Relaxed structures from a DFT study of benzotriazole adsorbed on Ru(0001), with a quarter layer of O in hcp hollows (2×2)

They can include metastable forms and reference structures, such as a clean host or a free molecule. Learned potentials proposed many of the starting structures, and made any amorphous part.

A slab (C6H5N3O4Ru64), relaxed in r2SCAN+rVV10 with the first 32 atoms held:
82
Lattice="10.788 0 0 -5.394 9.3427 0 0 0 28" pbc="T T F"
Ru 0 1.557 5
Ru 2.697 1.557 5
Ru 5.394 1.557 5
Ru 8.091 1.557 5
Ru -1.349 3.893 5
Ru 1.349 3.893 5
Ru 4.045 3.893 5
Ru 6.743 3.893 5
Ru -2.697 6.229 5
Ru 0 6.229 5
Ru 2.697 6.229 5
Ru 5.394 6.229 5
Ru -4.045 8.564 5
Ru -1.349 8.564 5
Ru 1.349 8.564 5
Ru 4.045 8.564 5
Ru 1.349 0.779 7.126
Ru 4.045 0.779 7.126
Ru 6.743 0.779 7.126
Ru 9.44 0.779 7.126
Ru 0 3.114 7.126
Ru 2.697 3.114 7.126
Ru 5.394 3.114 7.126
Ru 8.091 3.114 7.126
Ru -1.349 5.45 7.126
Ru 1.349 5.45 7.126
Ru 4.045 5.45 7.126
Ru 6.743 5.45 7.126
Ru -2.697 7.786 7.126
Ru 0 7.786 7.126
Ru 2.697 7.786 7.126
Ru 5.394 7.786 7.126
Ru 8.089 1.534 9.25
Ru 0.006 1.553 9.218
Ru 5.408 1.555 9.229
Ru -2.691 6.224 9.214
Ru 2.705 6.233 9.229
Ru 4.025 8.571 9.248
Ru 2.694 1.531 9.274
Ru -1.319 3.905 9.268
Ru 1.326 3.9 9.27
Ru 4.075 3.903 9.269
Ru 6.72 3.91 9.263
Ru 0.002 6.197 9.265
Ru 5.402 6.199 9.265
Ru -4.014 8.577 9.265
Ru -1.375 8.576 9.262
Ru 1.379 8.576 9.251
Ru 9.412 0.763 11.317
Ru 2.697 3.114 11.268
Ru 8.088 3.114 11.259
Ru -0.02 7.772 11.287
Ru 5.393 7.784 11.258
Ru 1.426 0.725 11.368
Ru 3.952 0.743 11.354
Ru 6.829 0.76 11.404
Ru -0.008 3.199 11.367
Ru 5.394 3.211 11.362
Ru -1.275 5.392 11.36
Ru 1.27 5.384 11.355
Ru 4.136 5.399 11.363
Ru 6.669 5.407 11.361
Ru -2.711 7.87 11.358
Ru 2.721 7.86 11.407
O 0.013 1.558 12.526
O 5.333 1.592 12.503
O 2.703 6.148 12.504
O -2.693 6.225 12.513
N 1.71 8.764 13.119
N 0.541 8.092 13.237
N 2.166 9.013 14.384
H 8.438 0.158 14.486
H -1.603 6.829 14.578
C 0.263 7.91 14.554
C -0.814 7.275 15.171
C 1.306 8.499 15.304
C -0.806 7.251 16.555
C 1.307 8.472 16.693
H -1.62 6.768 17.08
C 0.232 7.836 17.299
H 2.104 8.919 17.272
H 0.193 7.79 18.38

A slab (C6H5N3O4Ru64), relaxed in r2SCAN+rVV10 with the first 32 atoms held:
82
Lattice="10.788 0 0 -5.394 9.3427 0 0 0 28" pbc="T T F"
Ru 0 1.557 5
Ru 2.697 1.557 5
Ru 5.394 1.557 5
Ru 8.091 1.557 5
Ru -1.349 3.893 5
Ru 1.349 3.893 5
Ru 4.045 3.893 5
Ru 6.743 3.893 5
Ru -2.697 6.229 5
Ru 0 6.229 5
Ru 2.697 6.229 5
Ru 5.394 6.229 5
Ru -4.045 8.564 5
Ru -1.349 8.564 5
Ru 1.349 8.564 5
Ru 4.045 8.564 5
Ru 1.349 0.779 7.126
Ru 4.045 0.779 7.126
Ru 6.743 0.779 7.126
Ru 9.44 0.779 7.126
Ru 0 3.114 7.126
Ru 2.697 3.114 7.126
Ru 5.394 3.114 7.126
Ru 8.091 3.114 7.126
Ru -1.349 5.45 7.126
Ru 1.349 5.45 7.126
Ru 4.045 5.45 7.126
Ru 6.743 5.45 7.126
Ru -2.697 7.786 7.126
Ru 0 7.786 7.126
Ru 2.697 7.786 7.126
Ru 5.394 7.786 7.126
Ru 0.009 1.547 9.23
Ru 5.395 1.548 9.229
Ru -2.691 6.226 9.218
Ru 2.704 6.225 9.214
Ru -4.026 8.578 9.25
Ru -1.365 8.579 9.247
Ru 2.702 1.525 9.252
Ru 8.097 1.527 9.269
Ru -1.327 3.908 9.274
Ru 1.325 3.91 9.263
Ru 4.074 3.906 9.265
Ru 6.725 3.909 9.27
Ru 0.005 6.195 9.265
Ru 5.399 6.197 9.268
Ru 1.378 8.572 9.265
Ru 4.02 8.576 9.263
Ru 2.699 3.139 11.289
Ru 8.092 3.115 11.268
Ru -2.697 7.817 11.316
Ru 0.002 7.787 11.258
Ru 5.393 7.789 11.259
Ru 1.409 0.714 11.405
Ru 3.994 0.721 11.405
Ru 6.832 0.726 11.363
Ru 9.356 0.73 11.362
Ru -0.016 3.213 11.354
Ru 5.412 3.215 11.355
Ru -1.263 5.41 11.368
Ru 1.269 5.42 11.358
Ru 4.133 5.415 11.36
Ru 6.666 5.415 11.367
Ru 2.698 7.871 11.361
O -0.061 1.593 12.502
O 5.466 1.592 12.504
O -2.691 6.217 12.526
O 2.704 6.227 12.513
N 2.707 1.141 13.117
N 2.711 2.489 13.24
N 2.743 0.616 14.38
H -2.618 8.955 14.475
C 2.767 2.816 14.558
H 2.783 4.971 14.593
C 2.803 4.061 15.181
C 2.793 1.614 15.303
C 2.867 4.06 16.563
C 2.856 1.62 16.69
H 2.9 5.004 17.092
H 2.877 0.703 17.264
C 2.894 2.865 17.301
H 2.947 2.916 18.382

A slab (C6H5N3O4Ru64), relaxed in r2SCAN+rVV10 with the first 32 atoms held:
82
Lattice="10.788 0 0 -5.394 9.3427 0 0 0 28" pbc="T T F"
Ru 0 1.557 5
Ru 2.697 1.557 5
Ru 5.394 1.557 5
Ru 8.091 1.557 5
Ru -1.349 3.893 5
Ru 1.349 3.893 5
Ru 4.045 3.893 5
Ru 6.743 3.893 5
Ru -2.697 6.229 5
Ru 0 6.229 5
Ru 2.697 6.229 5
Ru 5.394 6.229 5
Ru -4.045 8.564 5
Ru -1.349 8.564 5
Ru 1.349 8.564 5
Ru 4.045 8.564 5
Ru 1.349 0.779 7.126
Ru 4.045 0.779 7.126
Ru 6.743 0.779 7.126
Ru 9.44 0.779 7.126
Ru 0 3.114 7.126
Ru 2.697 3.114 7.126
Ru 5.394 3.114 7.126
Ru 8.091 3.114 7.126
Ru -1.349 5.45 7.126
Ru 1.349 5.45 7.126
Ru 4.045 5.45 7.126
Ru 6.743 5.45 7.126
Ru -2.697 7.786 7.126
Ru 0 7.786 7.126
Ru 2.697 7.786 7.126
Ru 5.394 7.786 7.126
Ru 2.704 1.531 9.249
Ru 0.008 1.554 9.223
Ru 5.394 1.555 9.218
Ru -2.687 6.237 9.233
Ru 2.706 6.226 9.213
Ru 8.096 1.528 9.272
Ru -1.316 3.899 9.265
Ru 1.324 3.912 9.26
Ru 4.076 3.906 9.266
Ru 6.718 3.901 9.264
Ru 0.008 6.204 9.269
Ru 5.396 6.196 9.258
Ru -4.015 8.561 9.255
Ru -1.367 8.566 9.263
Ru 1.376 8.575 9.27
Ru 4.02 8.578 9.265
Ru 1.432 0.782 11.324
Ru 3.988 0.764 11.33
Ru 2.697 3.121 11.253
Ru 8.089 3.115 11.263
Ru 6.665 5.376 11.344
Ru -0.005 7.787 11.269
Ru 5.379 7.78 11.311
Ru 6.817 0.728 11.366
Ru 9.348 0.74 11.357
Ru 0.002 3.213 11.361
Ru 5.387 3.199 11.367
Ru -1.252 5.39 11.356
Ru 1.279 5.411 11.363
Ru 4.119 5.398 11.358
Ru 2.684 7.874 11.362
Ru -2.695 7.879 11.477
O -0.015 1.563 12.493
O 5.403 1.551 12.52
O -2.681 6.101 12.492
O 2.706 6.233 12.518
N 5.928 8.09 13.259
N -3.592 8.471 13.33
N 5.325 8.389 14.419
H 4.096 0.311 14.538
H 4.324 8.26 14.473
C -3.365 9.03 14.56
C 3.174 0.262 15.104
C -4.583 8.996 15.267
C 3.051 0.789 16.377
C 0.692 0.177 16.549
H 3.91 1.258 16.84
H 10.545 0.156 17.091
C 1.837 0.745 17.085
H 1.792 1.177 18.077

A slab (C6H5N3O4Ru64), relaxed in r2SCAN+rVV10 with the first 32 atoms held:
82
Lattice="10.788 0 0 -5.394 9.3427 0 0 0 28" pbc="T T F"
Ru 0 1.557 5
Ru 2.697 1.557 5
Ru 5.394 1.557 5
Ru 8.091 1.557 5
Ru -1.349 3.893 5
Ru 1.349 3.893 5
Ru 4.045 3.893 5
Ru 6.743 3.893 5
Ru -2.697 6.229 5
Ru 0 6.229 5
Ru 2.697 6.229 5
Ru 5.394 6.229 5
Ru -4.045 8.564 5
Ru -1.349 8.564 5
Ru 1.349 8.564 5
Ru 4.045 8.564 5
Ru 1.349 0.779 7.126
Ru 4.045 0.779 7.126
Ru 6.743 0.779 7.126
Ru 9.44 0.779 7.126
Ru 0 3.114 7.126
Ru 2.697 3.114 7.126
Ru 5.394 3.114 7.126
Ru 8.091 3.114 7.126
Ru -1.349 5.45 7.126
Ru 1.349 5.45 7.126
Ru 4.045 5.45 7.126
Ru 6.743 5.45 7.126
Ru -2.697 7.786 7.126
Ru 0 7.786 7.126
Ru 2.697 7.786 7.126
Ru 5.394 7.786 7.126
Ru 2.701 1.532 9.249
Ru 0.013 1.555 9.22
Ru 5.398 1.553 9.223
Ru -2.698 6.235 9.235
Ru 2.701 6.225 9.213
Ru 8.096 1.528 9.274
Ru -1.318 3.894 9.267
Ru 1.32 3.91 9.263
Ru 4.073 3.908 9.263
Ru 6.715 3.905 9.264
Ru 0.007 6.198 9.257
Ru 5.396 6.204 9.269
Ru -4.024 8.559 9.268
Ru -1.376 8.568 9.251
Ru 1.379 8.575 9.268
Ru 4.024 8.578 9.269
Ru 1.417 0.759 11.33
Ru 3.972 0.786 11.323
Ru 2.696 3.122 11.254
Ru 8.092 3.114 11.262
Ru -1.263 5.372 11.345
Ru 0.012 7.784 11.308
Ru 5.399 7.785 11.271
Ru 6.843 0.736 11.359
Ru 9.373 0.732 11.366
Ru 0.007 3.199 11.367
Ru 5.391 3.212 11.362
Ru 1.282 5.402 11.356
Ru 4.122 5.407 11.364
Ru 6.652 5.393 11.357
Ru 2.711 7.874 11.362
Ru -2.702 7.878 11.476
O 0.005 1.549 12.518
O 5.42 1.563 12.496
O -2.699 6.097 12.492
O 2.698 6.234 12.518
N -0.534 8.086 13.257
N -1.801 8.462 13.337
N 0.073 8.374 14.417
H 1.074 8.244 14.467
H 1.298 0.279 14.565
C -2.026 9.006 14.573
C 2.223 0.227 15.128
C -0.806 8.967 15.277
C 2.347 0.738 16.407
C 4.709 0.132 16.565
H 1.488 1.198 16.878
H 5.646 0.108 17.104
C 3.564 0.688 17.11
H 3.61 1.108 18.108

A slab (C6H5N3O4Ru64), relaxed in r2SCAN+rVV10 with the first 32 atoms held:
82
Lattice="10.788 0 0 -5.394 9.3427 0 0 0 28" pbc="T T F"
Ru 0 1.557 5
Ru 2.697 1.557 5
Ru 5.394 1.557 5
Ru 8.091 1.557 5
Ru -1.349 3.893 5
Ru 1.349 3.893 5
Ru 4.045 3.893 5
Ru 6.743 3.893 5
Ru -2.697 6.229 5
Ru 0 6.229 5
Ru 2.697 6.229 5
Ru 5.394 6.229 5
Ru -4.045 8.564 5
Ru -1.349 8.564 5
Ru 1.349 8.564 5
Ru 4.045 8.564 5
Ru 1.349 0.779 7.126
Ru 4.045 0.779 7.126
Ru 6.743 0.779 7.126
Ru 9.44 0.779 7.126
Ru 0 3.114 7.126
Ru 2.697 3.114 7.126
Ru 5.394 3.114 7.126
Ru 8.091 3.114 7.126
Ru -1.349 5.45 7.126
Ru 1.349 5.45 7.126
Ru 4.045 5.45 7.126
Ru 6.743 5.45 7.126
Ru -2.697 7.786 7.126
Ru 0 7.786 7.126
Ru 2.697 7.786 7.126
Ru 5.394 7.786 7.126
Ru 0.005 1.554 9.215
Ru 5.402 1.554 9.214
Ru -2.69 6.224 9.214
Ru 2.703 6.225 9.213
Ru 2.704 1.529 9.267
Ru 8.097 1.536 9.283
Ru -1.329 3.899 9.282
Ru 1.324 3.909 9.27
Ru 4.074 3.905 9.273
Ru 6.725 3.902 9.283
Ru 0.006 6.2 9.27
Ru 5.397 6.198 9.27
Ru -4.017 8.573 9.264
Ru -1.373 8.578 9.263
Ru 1.376 8.575 9.27
Ru 4.02 8.58 9.269
Ru 1.442 0.725 11.349
Ru 2.696 3.114 11.267
Ru 8.094 3.113 11.34
Ru -1.262 5.414 11.35
Ru -0.001 7.786 11.263
Ru 5.395 7.786 11.263
Ru 3.966 0.731 11.356
Ru 6.816 0.719 11.353
Ru 9.368 0.722 11.36
Ru 0.012 3.207 11.354
Ru 5.384 3.203 11.355
Ru 1.271 5.407 11.364
Ru 4.13 5.402 11.363
Ru 6.659 5.418 11.352
Ru -2.697 7.875 11.356
Ru 2.695 7.873 11.361
O 0.034 1.549 12.462
O 5.38 1.556 12.49
O -2.708 6.236 12.512
O 2.705 6.225 12.488
H 7.155 3.97 13.828
H 6.988 1.511 14.064
C 8.03 3.377 14.073
H -1.538 6.076 14.223
C 7.932 1.996 14.273
C -1.552 3.966 14.496
N -1.089 5.234 14.557
C 8.981 1.239 14.829
H 8.838 0.173 14.961
C -0.494 3.21 15.028
N 0.178 5.265 15.049
C -0.619 1.83 15.211
N 0.541 4.061 15.334
H 0.194 1.257 15.638

A slab (C6H5N3O4Ru64), relaxed in rev-vdW-DF2 with the first 32 atoms held:
82
Lattice="10.8452 0 0 -5.4226 9.3922 0 0 0 28.1484" pbc="T T F"
Ru 0 1.565 5.027
Ru 2.711 1.565 5.027
Ru 5.423 1.565 5.027
Ru 8.134 1.565 5.027
Ru -1.356 3.914 5.027
Ru 1.356 3.914 5.027
Ru 4.066 3.914 5.027
Ru 6.779 3.914 5.027
Ru -2.711 6.262 5.027
Ru 0 6.262 5.027
Ru 2.711 6.262 5.027
Ru 5.423 6.262 5.027
Ru -4.066 8.609 5.027
Ru -1.356 8.609 5.027
Ru 1.356 8.609 5.027
Ru 4.066 8.609 5.027
Ru 1.356 0.783 7.164
Ru 4.066 0.783 7.164
Ru 6.779 0.783 7.164
Ru 9.49 0.783 7.164
Ru 0 3.131 7.164
Ru 2.711 3.131 7.164
Ru 5.423 3.131 7.164
Ru 8.134 3.131 7.164
Ru -1.356 5.479 7.164
Ru 1.356 5.479 7.164
Ru 4.066 5.479 7.164
Ru 6.779 5.479 7.164
Ru -2.711 7.827 7.164
Ru 0 7.827 7.164
Ru 2.711 7.827 7.164
Ru 5.423 7.827 7.164
Ru 2.709 1.541 9.321
Ru 8.132 1.544 9.297
Ru 0.005 1.562 9.267
Ru 5.434 1.563 9.278
Ru -1.329 3.925 9.315
Ru 1.334 3.921 9.317
Ru 4.094 3.923 9.316
Ru 6.758 3.929 9.309
Ru 0.001 6.232 9.312
Ru 5.43 6.235 9.312
Ru -2.705 6.258 9.264
Ru 2.719 6.266 9.28
Ru -4.039 8.622 9.313
Ru -1.38 8.622 9.311
Ru 1.384 8.62 9.301
Ru 4.048 8.616 9.297
Ru 2.711 3.132 11.33
Ru 8.13 3.131 11.321
Ru 5.421 7.825 11.322
Ru 1.43 0.732 11.427
Ru 3.974 0.75 11.414
Ru 9.462 0.769 11.378
Ru -0.009 3.212 11.425
Ru 5.423 3.225 11.421
Ru -1.284 5.421 11.418
Ru 1.279 5.414 11.415
Ru 4.156 5.429 11.422
Ru 6.706 5.438 11.421
Ru -0.024 7.813 11.352
Ru -2.726 7.91 11.416
Ru 6.863 0.766 11.457
Ru 2.733 7.9 11.469
O 0.013 1.567 12.594
O 5.361 1.601 12.569
O 2.718 6.177 12.569
O -2.706 6.259 12.579
N 1.724 8.808 13.176
N 0.537 8.153 13.304
N 2.165 9.106 14.444
H 8.438 0.265 14.537
C 0.212 8.069 14.627
H -1.694 7.037 14.669
C -0.906 7.511 15.257
C 1.25 8.69 15.371
C -0.949 7.601 16.642
C 1.2 8.775 16.762
H -1.803 7.183 17.177
H 1.993 9.254 17.335
C 0.081 8.22 17.379
H 0 8.268 18.465

A slab (C6H5N3O4Ru64), relaxed in vdW-DF2 with the first 32 atoms held:
82
Lattice="11.1785 0 0 -5.5893 9.6809 0 0 0 29.0136" pbc="T T F"
Ru 0 1.613 5.181
Ru 2.795 1.613 5.181
Ru 5.589 1.613 5.181
Ru 8.384 1.613 5.181
Ru -1.398 4.034 5.181
Ru 1.398 4.034 5.181
Ru 4.191 4.034 5.181
Ru 6.987 4.034 5.181
Ru -2.795 6.455 5.181
Ru 0 6.455 5.181
Ru 2.795 6.455 5.181
Ru 5.589 6.455 5.181
Ru -4.191 8.874 5.181
Ru -1.398 8.874 5.181
Ru 1.398 8.874 5.181
Ru 4.191 8.874 5.181
Ru 1.398 0.807 7.384
Ru 4.191 0.807 7.384
Ru 6.987 0.807 7.384
Ru 9.782 0.807 7.384
Ru 0 3.227 7.384
Ru 2.795 3.227 7.384
Ru 5.589 3.227 7.384
Ru 8.384 3.227 7.384
Ru -1.398 5.647 7.384
Ru 1.398 5.647 7.384
Ru 4.191 5.647 7.384
Ru 6.987 5.647 7.384
Ru -2.795 8.068 7.384
Ru 0 8.068 7.384
Ru 2.795 8.068 7.384
Ru 5.589 8.068 7.384
Ru 0 1.609 9.544
Ru 5.598 1.607 9.549
Ru -2.788 6.451 9.54
Ru 2.8 1.577 9.611
Ru 8.394 1.579 9.581
Ru -1.364 4.049 9.6
Ru 1.371 4.043 9.598
Ru 4.226 4.04 9.599
Ru 6.96 4.052 9.593
Ru 0.001 6.422 9.609
Ru 5.596 6.422 9.605
Ru 2.802 6.467 9.568
Ru -4.164 8.886 9.607
Ru -1.426 8.887 9.607
Ru 1.424 8.875 9.595
Ru 4.17 8.879 9.598
Ru 7.08 0.813 11.734
Ru 9.704 0.778 11.747
Ru 2.794 3.224 11.664
Ru 8.383 3.23 11.652
Ru -0.018 8.059 11.716
Ru 5.584 8.064 11.671
Ru 1.484 0.746 11.78
Ru 4.088 0.758 11.777
Ru -0.01 3.32 11.778
Ru 5.593 3.332 11.774
Ru -1.312 5.58 11.772
Ru 1.307 5.555 11.758
Ru 4.305 5.572 11.77
Ru 6.903 5.596 11.775
Ru -2.814 8.165 11.771
Ru 2.8 8.171 11.873
O 0.005 1.603 12.923
O 5.572 1.615 12.903
O 2.814 6.316 12.898
O -2.79 6.45 12.927
N 0.543 8.219 13.828
N 1.802 8.658 13.873
H -1.94 7.275 14.923
C 0.096 7.999 15.118
N 2.194 8.706 15.184
H 3.13 9.021 15.396
C -1.14 7.539 15.602
C 1.161 8.317 16.004
C -1.267 7.422 16.982
H -2.2 7.068 17.399
C 1.027 8.203 17.394
C -0.204 7.751 17.862
H 1.837 8.448 18.067
H -0.354 7.642 18.928
